Relaxed structures from a DFT study of these cases:
- tricarbonyl(trimethylenemethane)ruthenium adsorbed on a full inhibitor layer of (dimethylamino)trimethylsilane (bound by SiMe3(NMe2) → SiC5H14N* + ½ H2; 2.0 per nm²) on bare W(110)
- the reaction Ru(tmm)(CO)3 → C7H5O3Ru* + H* (by C-H scission; Ru(tmm)(CO)3 = tricarbonyl(trimethylenemethane)ruthenium) at a full inhibitor layer of (dimethylamino)trimethylsilane (bound by SiMe3(NMe2) → SiC5H14N* + ½ H2; 2.0 per nm²) on bare W(110)
- the reaction Ru(tmm)(CO)3 → Ru(tmm)(CO)2* + CO* (Ru(tmm)(CO)3 = tricarbonyl(trimethylenemethane)ruthenium) at a full inhibitor layer of (dimethylamino)trimethylsilane (bound by SiMe3(NMe2) → SiC5H14N* + ½ H2; 2.0 per nm²) on bare W(110)
- the reaction Ru(tmm)(CO)3 → Ru(tmm)(CO)3* (between the inhibitors; Ru(tmm)(CO)3 = tricarbonyl(trimethylenemethane)ruthenium) at a full inhibitor layer of (dimethylamino)trimethylsilane (bound by SiMe3(NMe2) → SiC5H14N* + ½ H2; 2.0 per nm²) on bare W(110)
- tricarbonyl(trimethylenemethane)ruthenium adsorbed on a full inhibitor layer of (dimethylamino)trimethylsilane (bound by SiMe3(NMe2) → SiC5H14N* + ½ H2; 2.0 per nm²), less one molecule per cell, on bare W(110)
- the reaction Ru(tmm)(CO)3 → C7H5O3Ru* + H* (by C-H scission; Ru(tmm)(CO)3 = tricarbonyl(trimethylenemethane)ruthenium) at a full inhibitor layer of (dimethylamino)trimethylsilane (bound by SiMe3(NMe2) → SiC5H14N* + ½ H2; 2.0 per nm²), less one molecule per cell, on bare W(110)

They can include metastable forms and reference structures, such as a clean host or a free molecule. Learned potentials proposed many of the starting structures, and made any amorphous part.

A slab (C15H42N3Si3W84), relaxed in r2SCAN+rVV10 with the first 42 atoms held:
147
Lattice="12.9382 0 0 -5.9863 11.47 0 0 0 25" pbc="T T F"
W 3.862 0.273 6
W 11.586 0.819 6
W 6.373 1.365 6
W 1.159 1.912 6
W 8.883 2.458 6
W 3.669 3.004 6
W -1.545 3.55 6
W 6.179 4.096 6
W 0.965 4.643 6
W 8.69 5.189 6
W 3.476 5.735 6
W -1.738 6.281 6
W 5.986 6.827 6
W 0.772 7.374 6
W 8.497 7.92 6
W 3.283 8.466 6
W -1.931 9.012 6
W 5.793 9.558 6
W 0.579 10.104 6
W -4.635 10.651 6
W 3.09 11.197 6
W 0 0 8.235
W 7.724 0.546 8.235
W 2.51 1.092 8.235
W 10.235 1.639 8.235
W 5.021 2.185 8.235
W -0.193 2.731 8.235
W 7.531 3.277 8.235
W 2.317 3.823 8.235
W 10.042 4.37 8.235
W 4.828 4.916 8.235
W -0.386 5.462 8.235
W 7.338 6.008 8.235
W 2.124 6.554 8.235
W -3.09 7.101 8.235
W 4.635 7.647 8.235
W -0.579 8.193 8.235
W 7.145 8.739 8.235
W 1.931 9.285 8.235
W -3.283 9.832 8.235
W 4.441 10.378 8.235
W -0.772 10.924 8.235
W 3.861 0.269 10.468
W 11.584 0.816 10.487
W 6.362 1.368 10.451
W 1.154 1.899 10.491
W 8.88 2.46 10.478
W 3.657 2.991 10.47
W -1.533 3.553 10.455
W 6.186 4.113 10.473
W 0.961 4.637 10.472
W 8.684 5.195 10.479
W 3.482 5.733 10.468
W -1.737 6.274 10.471
W 5.979 6.837 10.47
W 0.784 7.383 10.484
W 8.487 7.915 10.474
W 3.284 8.472 10.485
W -1.931 9.008 10.46
W 5.811 9.561 10.461
W 0.58 10.107 10.484
W -4.625 10.662 10.476
W 3.073 11.183 10.473
W 10.189 1.684 12.601
W 5.049 2.18 12.592
W 7.495 3.262 12.65
W 2.304 3.814 12.612
W 4.81 4.904 12.628
W -0.402 5.455 12.646
W 2.132 6.544 12.624
W -3.068 7.142 12.634
W 4.65 7.639 12.622
W -0.594 8.186 12.618
W 7.145 8.742 12.621
W -3.292 9.824 12.596
W 4.423 10.358 12.627
W -0.753 10.914 12.611
W -0.009 0.038 12.716
W 7.737 0.526 12.665
W -0.184 2.735 12.671
W 10.031 4.395 12.656
W 7.374 5.997 12.707
W 2.555 1.088 12.765
W 1.886 9.227 12.802
C 9.383 0.264 14.304
C 8.269 4.631 14.351
H 4.295 10.984 14.482
C -0.261 1.331 14.599
H 7.795 3.617 14.642
H 9.394 4.413 14.567
H -0.141 2.462 14.707
H 9.818 1.198 14.759
H 11.709 1.149 15.081
N 2.663 1.039 15.177
H 4.26 2.423 15.23
H 4.821 5.33 15.223
N 1.821 9.306 15.182
H 4.525 0.079 15.251
H -2.838 10.439 15.335
H 2.667 3.159 15.409
H 2.316 7.264 15.389
H 0.122 8.066 15.378
H 3.703 8.359 15.428
H -0.241 9.799 15.355
H 5.754 7.804 15.522
H 6.349 0.976 15.575
H -3.891 7.726 15.576
H 7.816 9.8 15.599
C 3.273 2.292 15.687
C 0.46 9.052 15.72
Si 2.381 10.974 15.684
C -2.462 11.409 15.665
C 2.675 8.233 15.754
Si 0.989 0.807 15.852
H -2.668 6.526 15.983
H 5.675 4.073 16.146
Si 8.057 5.485 16.051
C 5.342 5.113 16.183
C 9.267 6.885 16.238
C 7.018 0.6 16.346
N 6.454 6.003 16.406
C -5.264 10.521 16.406
C 6.075 7.391 16.497
H 6.633 10.445 16.734
H 7.534 1.461 16.783
H 3.388 2.259 16.778
H 6.909 7.995 16.849
H 0.469 9.056 16.82
H -2.394 11.418 16.765
H 2.625 8.235 16.851
H 4.421 10.12 16.878
H 9.371 3.561 16.983
H 4.59 5.211 16.98
H 6.446 0.12 17.144
C 3.564 10.748 17.128
H 0.875 2.937 17.181
H 5.247 7.507 17.209
C 8.499 4.145 17.293
H -3.65 7.243 17.272
H -4.629 10.247 17.253
H 9.928 0.265 17.415
C 0.806 1.868 17.392
H 7.662 3.458 17.436
H -0.189 1.679 17.809
H 3.076 10.319 18.007
H 1.533 1.624 18.171
H 8.717 4.594 18.265

A slab (C22H48N3O3RuSi3W84), relaxed in r2SCAN+rVV10 with the first 42 atoms held:
164
Lattice="12.9382 0 0 -5.9863 11.47 0 0 0 30" pbc="T T F"
W 3.862 0.273 6
W 11.586 0.819 6
W 6.373 1.365 6
W 1.159 1.912 6
W 8.883 2.458 6
W 3.669 3.004 6
W -1.545 3.55 6
W 6.179 4.096 6
W 0.965 4.643 6
W 8.69 5.189 6
W 3.476 5.735 6
W -1.738 6.281 6
W 5.986 6.827 6
W 0.772 7.374 6
W 8.497 7.92 6
W 3.283 8.466 6
W -1.931 9.012 6
W 5.793 9.558 6
W 0.579 10.104 6
W -4.635 10.651 6
W 3.09 11.197 6
W 0 0 8.235
W 7.724 0.546 8.235
W 2.51 1.092 8.235
W 10.235 1.639 8.235
W 5.021 2.185 8.235
W -0.193 2.731 8.235
W 7.531 3.277 8.235
W 2.317 3.823 8.235
W 10.042 4.37 8.235
W 4.828 4.916 8.235
W -0.386 5.462 8.235
W 7.338 6.008 8.235
W 2.124 6.554 8.235
W -3.09 7.101 8.235
W 4.635 7.647 8.235
W -0.579 8.193 8.235
W 7.145 8.739 8.235
W 1.931 9.285 8.235
W -3.283 9.832 8.235
W 4.441 10.378 8.235
W -0.772 10.924 8.235
W 3.85 0.274 10.442
W 8.473 7.928 10.43
W 3.308 8.428 10.435
W 5.796 9.553 10.447
W 11.589 0.831 10.484
W 6.367 1.373 10.489
W 1.156 1.911 10.463
W 8.875 2.455 10.514
W 3.671 2.979 10.472
W -1.551 3.558 10.489
W 6.196 4.102 10.472
W 0.953 4.625 10.486
W 8.683 5.201 10.523
W 3.476 5.706 10.453
W -1.729 6.273 10.491
W 5.983 6.811 10.486
W 0.758 7.363 10.483
W -1.946 9.015 10.458
W 0.578 10.112 10.461
W -4.628 10.677 10.47
W 3.08 11.193 10.471
W 10.22 1.607 12.621
W 5.028 2.22 12.591
W 2.257 3.733 12.607
W 4.804 4.934 12.644
W -3.062 7.115 12.641
W 4.622 7.687 12.608
W 7.143 8.752 12.58
W 1.984 9.247 12.571
W -3.251 9.829 12.59
W -0.781 10.89 12.603
W -5.973 11.45 12.595
W 2.527 1.082 12.749
W 7.536 3.262 12.698
W -0.387 5.446 12.701
W 7.313 6.079 12.724
W 2.122 6.517 12.721
W 4.407 10.347 12.659
W 7.747 0.534 12.844
W -0.211 2.623 12.814
W 9.976 4.298 12.82
W -0.59 8.213 12.753
C -2.125 6.103 14.013
C 0.729 9.903 14.048
C 3.766 6.347 14.342
C 1.649 5.049 14.412
O 0.362 11.147 14.411
C 9.374 0.382 14.507
O -1.521 5.09 14.548
H 2.218 4.068 14.584
H 4.365 5.395 14.603
H 4.016 10.893 14.62
H 10.154 1.186 14.674
H 7.809 3.182 14.739
C 8.749 3.826 14.706
H 4.28 7.196 14.824
H 0.708 4.949 14.947
Ru 0.885 8.086 14.856
C -0.142 2.484 15.02
C 2.406 6.191 14.963
N 2.648 0.986 15.113
H 4.637 1.719 15.07
H 9.469 3.121 15.144
H -3.527 10.328 15.119
H 6.923 10.642 15.126
H 7.971 8.639 15.194
H -3.48 7.699 15.327
H -1.864 10.949 15.276
H 11.816 2.145 15.382
H -0.055 3.487 15.449
N 7.644 6.575 15.428
H 3.428 2.941 15.509
C 3.702 1.896 15.626
H 5.914 7.729 15.588
C -2.901 11.108 15.566
C 8.443 7.785 15.699
Si 1.01 1.339 15.886
H 5.677 6.01 15.985
H 6.714 1.748 16.082
Si 8.409 5.07 16.056
C 6.353 6.853 16.071
C -0.435 8.453 16.117
H 4.712 9.661 16.057
C -5.825 11.162 16.078
C 1.951 6.779 16.184
Si 8.72 0.323 16.335
H 6.137 11.356 16.518
H 6.255 0.15 16.64
H -2.337 6.2 16.627
C 7.004 0.931 16.742
H 3.913 1.692 16.683
H 2.635 7.445 16.7
H -5.299 10.467 16.734
H -2.968 11.014 16.659
H 6.285 3.928 16.799
H 1.34 6.164 16.837
H 8.469 8 16.777
O -1.33 8.698 16.814
N 2.85 10.147 16.923
C 4.178 9.565 17.005
C 9.913 5.495 17.087
H 6.482 7.091 17.136
H 9.762 2.456 17.152
H 4.113 8.496 17.235
H 10.921 1.149 17.309
C 7.198 4.301 17.268
H 10.479 4.586 17.308
C 9.862 1.395 17.386
C 1.383 1.98 17.613
H 1.83 2.977 17.6
H 6.997 1.3 17.771
H 7.687 3.453 17.751
H 4.797 10.017 17.799
H 9.586 5.92 18.041
H 0.433 2.063 18.149
H 6.917 5.003 18.055
C 2.099 9.845 18.137
H 1.072 10.195 18.06
H 2.034 1.324 18.197
H 2.064 8.762 18.292
H 9.572 1.269 18.435
H 2.555 10.289 19.037

A slab (C17H34N2O3RuSi2W84), relaxed in r2SCAN+rVV10 with the first 42 atoms held:
143
Lattice="12.9382 0 0 -5.9863 11.47 0 0 0 25" pbc="T T F"
W 3.862 0.273 6
W 11.586 0.819 6
W 6.373 1.365 6
W 1.159 1.912 6
W 8.883 2.458 6
W 3.669 3.004 6
W -1.545 3.55 6
W 6.179 4.096 6
W 0.965 4.643 6
W 8.69 5.189 6
W 3.476 5.735 6
W -1.738 6.281 6
W 5.986 6.827 6
W 0.772 7.374 6
W 8.497 7.92 6
W 3.283 8.466 6
W -1.931 9.012 6
W 5.793 9.558 6
W 0.579 10.104 6
W -4.635 10.651 6
W 3.09 11.197 6
W 0 0 8.235
W 7.724 0.546 8.235
W 2.51 1.092 8.235
W 10.235 1.639 8.235
W 5.021 2.185 8.235
W -0.193 2.731 8.235
W 7.531 3.277 8.235
W 2.317 3.823 8.235
W 10.042 4.37 8.235
W 4.828 4.916 8.235
W -0.386 5.462 8.235
W 7.338 6.008 8.235
W 2.124 6.554 8.235
W -3.09 7.101 8.235
W 4.635 7.647 8.235
W -0.579 8.193 8.235
W 7.145 8.739 8.235
W 1.931 9.285 8.235
W -3.283 9.832 8.235
W 4.441 10.378 8.235
W -0.772 10.924 8.235
W 6.376 1.37 10.435
W 3.889 0.281 10.459
W 11.583 0.828 10.483
W 1.161 1.896 10.476
W 8.879 2.457 10.476
W 3.67 2.994 10.481
W -1.553 3.57 10.46
W 6.175 4.101 10.486
W 0.943 4.633 10.46
W 8.683 5.192 10.482
W 3.464 5.72 10.475
W -1.749 6.278 10.471
W 5.985 6.837 10.467
W 0.769 7.372 10.488
W 8.486 7.906 10.488
W 3.282 8.468 10.467
W -1.931 9.012 10.461
W 5.817 9.572 10.472
W 0.588 10.105 10.482
W -4.627 10.664 10.47
W 3.076 11.178 10.476
W 7.743 0.502 12.643
W 2.499 1.007 12.638
W 10.243 1.62 12.63
W -0.242 2.675 12.639
W 7.561 3.248 12.63
W 4.833 4.98 12.6
W 2.141 6.55 12.596
W -3.094 7.077 12.629
W 4.6 7.673 12.605
W -0.596 8.187 12.618
W 7.136 8.776 12.628
W -3.266 9.822 12.596
W 4.408 10.353 12.598
W -0.753 10.918 12.595
W 5.046 2.18 12.736
W 2.355 3.833 12.703
W 9.987 4.385 12.671
W -0.386 5.456 12.746
W 7.315 6.057 12.754
W 1.879 9.225 12.811
W 0.039 0.008 12.85
C 3.33 2.489 14.099
C 9.3 0.24 14.318
C 0.225 3.865 14.284
H 3.997 10.803 14.521
C 9.001 3.705 14.589
O 4.504 2.403 14.72
H 7.989 3.176 14.667
O -0.178 4.941 14.841
H 9.871 1.034 14.854
Ru 1.412 2.27 14.895
C 6.822 10.824 15.006
H 9.64 2.978 15.11
H 5.091 5.583 15.085
N 7.181 5.941 15.123
H -2.812 7.209 15.117
N 1.884 9.268 15.173
H 7.297 9.863 15.213
H 5.598 0.123 15.343
H 6.073 4.114 15.289
H -0.244 9.269 15.309
H 5.781 10.743 15.323
H 2.841 7.403 15.437
H 6.122 7.746 15.39
H 7.888 7.91 15.427
H 0.525 7.679 15.488
H 3.939 8.788 15.463
C 5.995 5.164 15.564
Si 2.076 11.034 15.604
H -3.417 11.13 15.624
Si 8.716 5.16 15.712
C 7.052 7.283 15.733
C 0.61 8.741 15.736
C 0.542 0.4 15.814
C 2.957 8.435 15.782
C -2.898 6.456 15.916
C 6.426 0.35 16.016
H 6.526 1.439 15.997
H 11.741 1.673 15.994
H -1.925 5.964 15.983
C 1.942 0.423 16.075
C -0.161 1.549 16.29
C 2.065 3.391 16.268
H 5.854 5.246 16.648
H -3.074 7.009 16.846
H 7.029 7.217 16.83
H 0.596 8.849 16.83
H 2.892 8.458 16.876
H 6.147 0.056 17.033
H 2.291 0.808 17.025
O 2.505 4.138 17.02
H 4.067 10.796 17.146
C 3.038 11.154 17.217
H 0.087 1.943 17.269
C 8.405 4.497 17.444
H 9.065 0.742 17.5
H 7.695 3.666 17.456
H 9.354 4.125 17.843
H 2.543 10.624 18.035
H 8.046 5.261 18.139

A slab (C17H34N2O3RuSi2W84), relaxed in r2SCAN+rVV10 with the first 42 atoms held:
143
Lattice="12.9382 0 0 -5.9863 11.47 0 0 0 25" pbc="T T F"
W 3.862 0.273 6
W 11.586 0.819 6
W 6.373 1.365 6
W 1.159 1.912 6
W 8.883 2.458 6
W 3.669 3.004 6
W -1.545 3.55 6
W 6.179 4.096 6
W 0.965 4.643 6
W 8.69 5.189 6
W 3.476 5.735 6
W -1.738 6.281 6
W 5.986 6.827 6
W 0.772 7.374 6
W 8.497 7.92 6
W 3.283 8.466 6
W -1.931 9.012 6
W 5.793 9.558 6
W 0.579 10.104 6
W -4.635 10.651 6
W 3.09 11.197 6
W 0 0 8.235
W 7.724 0.546 8.235
W 2.51 1.092 8.235
W 10.235 1.639 8.235
W 5.021 2.185 8.235
W -0.193 2.731 8.235
W 7.531 3.277 8.235
W 2.317 3.823 8.235
W 10.042 4.37 8.235
W 4.828 4.916 8.235
W -0.386 5.462 8.235
W 7.338 6.008 8.235
W 2.124 6.554 8.235
W -3.09 7.101 8.235
W 4.635 7.647 8.235
W -0.579 8.193 8.235
W 7.145 8.739 8.235
W 1.931 9.285 8.235
W -3.283 9.832 8.235
W 4.441 10.378 8.235
W -0.772 10.924 8.235
W 11.577 0.829 10.45
W -1.544 3.572 10.449
W 3.88 0.264 10.476
W 6.365 1.365 10.468
W 1.153 1.906 10.475
W 8.863 2.455 10.48
W 3.676 2.986 10.456
W 6.173 4.099 10.488
W 0.952 4.638 10.462
W 8.681 5.188 10.475
W 3.464 5.728 10.472
W -1.754 6.276 10.456
W 5.987 6.83 10.458
W 0.773 7.376 10.487
W 8.494 7.913 10.49
W 3.289 8.475 10.466
W -1.916 9.015 10.461
W 5.807 9.565 10.472
W 0.595 10.118 10.502
W -4.623 10.663 10.479
W 3.087 11.183 10.492
W 2.531 1.093 12.633
W 10.29 1.631 12.615
W -0.231 2.685 12.636
W 7.564 3.243 12.633
W 4.822 4.96 12.598
W 2.173 6.574 12.597
W -3.096 7.056 12.611
W 4.6 7.678 12.615
W -0.584 8.172 12.586
W 7.08 8.709 12.611
W 4.424 10.37 12.647
W 7.734 0.505 12.736
W 5.017 2.218 12.73
W 2.326 3.87 12.69
W 10.016 4.369 12.668
W -0.411 5.409 12.722
W 7.319 6.059 12.749
W -3.282 9.795 12.671
W -0.782 10.919 12.703
W 1.897 9.213 12.811
W -5.909 11.455 12.788
C 9.519 0.359 14.135
C 0.722 4.153 14.123
C -4.841 10.436 14.11
C 3.326 2.191 14.27
H 3.946 10.812 14.494
C 9.014 3.696 14.577
H -1.822 10.78 14.557
H 7.989 3.195 14.666
Ru 1.341 2.29 14.763
O 0.087 5.115 14.761
O -3.986 9.867 14.835
O 4.438 2.37 14.866
H -0.455 8.302 14.861
Si 0.875 10.938 14.92
H -2.876 7.311 14.968
H 9.532 0.869 15.101
H 9.622 2.947 15.103
H 5.116 5.532 15.099
N 7.195 5.945 15.1
N 1.492 9.184 15.065
H 6.138 4.092 15.302
H 0.854 7.181 15.337
C -0.991 10.867 15.303
H 6.084 7.723 15.367
H 7.844 7.954 15.394
C 0.475 8.196 15.455
C 6.038 5.143 15.567
Si 8.761 5.198 15.654
C 7.036 7.294 15.7
H 4.785 0.346 15.797
H -1.88 6.08 15.757
C -2.874 6.535 15.755
H 3.036 7.954 15.796
H 3.428 9.674 15.816
C 2.633 8.954 15.979
H -1.203 10.038 15.98
H 11.921 1.45 16.133
C -0.371 2.317 16.213
H -0.85 3.289 16.243
H 7.091 1.382 16.442
H 0.953 0.016 16.454
C 7.386 0.332 16.524
C 1.556 0.909 16.534
H 0.17 8.342 16.502
H 8.451 0.291 16.746
C 1.792 3.287 16.693
H 1.376 4.286 16.735
H 5.918 5.235 16.654
H -3.01 7.087 16.693
H 2.593 0.769 16.814
C 0.925 2.16 16.803
H 7.024 7.228 16.797
H 2.836 3.174 16.965
H 2.302 9.028 17.021
C 8.538 4.606 17.424
H 0.854 11.372 17.371
H 7.843 3.767 17.501
H 9.507 4.258 17.794
H 8.201 5.396 18.1

A slab (C17H34N2O3RuSi2W84), relaxed in r2SCAN+rVV10 with the first 42 atoms held:
143
Lattice="12.9382 0 0 -5.9863 11.47 0 0 0 25" pbc="T T F"
W 3.862 0.273 6
W 11.586 0.819 6
W 6.373 1.365 6
W 1.159 1.912 6
W 8.883 2.458 6
W 3.669 3.004 6
W -1.545 3.55 6
W 6.179 4.096 6
W 0.965 4.643 6
W 8.69 5.189 6
W 3.476 5.735 6
W -1.738 6.281 6
W 5.986 6.827 6
W 0.772 7.374 6
W 8.497 7.92 6
W 3.283 8.466 6
W -1.931 9.012 6
W 5.793 9.558 6
W 0.579 10.104 6
W -4.635 10.651 6
W 3.09 11.197 6
W 0 0 8.235
W 7.724 0.546 8.235
W 2.51 1.092 8.235
W 10.235 1.639 8.235
W 5.021 2.185 8.235
W -0.193 2.731 8.235
W 7.531 3.277 8.235
W 2.317 3.823 8.235
W 10.042 4.37 8.235
W 4.828 4.916 8.235
W -0.386 5.462 8.235
W 7.338 6.008 8.235
W 2.124 6.554 8.235
W -3.09 7.101 8.235
W 4.635 7.647 8.235
W -0.579 8.193 8.235
W 7.145 8.739 8.235
W 1.931 9.285 8.235
W -3.283 9.832 8.235
W 4.441 10.378 8.235
W -0.772 10.924 8.235
W 6.395 1.377 10.446
W -1.549 3.58 10.442
W 3.884 0.273 10.465
W 11.585 0.819 10.474
W 1.176 1.9 10.46
W 8.886 2.469 10.483
W 3.682 3.012 10.476
W 6.185 4.112 10.496
W 0.962 4.62 10.46
W 8.682 5.187 10.488
W 3.462 5.721 10.486
W -1.757 6.278 10.458
W 5.978 6.827 10.478
W 0.778 7.369 10.503
W 8.483 7.902 10.483
W 3.28 8.475 10.472
W -1.927 9.012 10.457
W 5.811 9.567 10.472
W 0.584 10.107 10.491
W -4.639 10.642 10.455
W 3.08 11.189 10.481
W 2.54 0.997 12.569
W 10.214 1.659 12.597
W -0.218 2.699 12.611
W 2.126 6.591 12.629
W -3.088 7.082 12.595
W 4.59 7.7 12.615
W -0.597 8.206 12.619
W 7.13 8.773 12.613
W -3.278 9.814 12.602
W 4.414 10.375 12.623
W -0.755 10.881 12.61
W 7.762 0.539 12.668
W 5.057 2.209 12.692
W 7.55 3.309 12.675
W 10.002 4.391 12.739
W 4.828 4.991 12.665
W -0.378 5.416 12.737
W 0.012 0.017 12.787
W 2.367 3.777 12.766
W 7.303 6.076 12.779
W 1.878 9.244 12.828
H 6.022 0.756 13.681
C 3.479 2.24 14.157
C 9.445 0.328 14.322
C 0.024 1.661 14.439
C 0.389 5.769 14.504
H 4.241 10.94 14.509
H 3.041 1.262 14.554
C 3.48 4.615 14.6
H 4.612 4.562 14.615
H 7.836 3.543 14.74
C 8.928 3.88 14.665
H 10.019 1.165 14.798
O -0.013 0.508 14.938
C 2.968 3.312 14.98
Ru 0.261 3.532 15.069
H -2.38 7.178 15.076
H 8.455 8.24 15.147
H 9.439 3.082 15.216
H 3.135 5.452 15.201
N 7.426 6.37 15.19
H 6.676 8.35 15.158
N 1.866 9.472 15.229
H -0.206 9.933 15.415
H 5.34 6.402 15.472
H 2.442 7.464 15.5
H 0.182 8.207 15.475
H 3.792 8.612 15.495
C 7.547 7.801 15.556
H 6.092 0.833 15.722
O 0.755 5.728 15.665
Si 2.383 11.155 15.728
H 6.096 4.824 15.779
Si 8.857 5.391 15.765
C 2.767 8.45 15.83
C 0.512 9.202 15.784
C 6.212 5.9 15.896
C -2.621 6.535 15.933
C 2.048 3.068 16.088
H -1.726 5.941 16.129
C 6.974 0.753 16.352
C -0.929 3.116 16.414
H 7.386 1.761 16.476
H 2.067 2.044 16.455
H 7.54 7.932 16.647
H -2.796 7.186 16.796
H 2.124 3.789 16.902
H 2.722 8.483 16.924
H 0.533 9.227 16.882
H 6.276 6.134 16.964
H 4.471 10.49 16.959
O 11.189 2.728 17.144
C 3.544 11.018 17.192
H 6.676 0.403 17.345
H 9.806 0.563 17.493
C 8.52 4.83 17.526
H 7.704 4.109 17.604
H 9.423 4.343 17.901
H 3.078 10.535 18.054
H 8.299 5.668 18.192
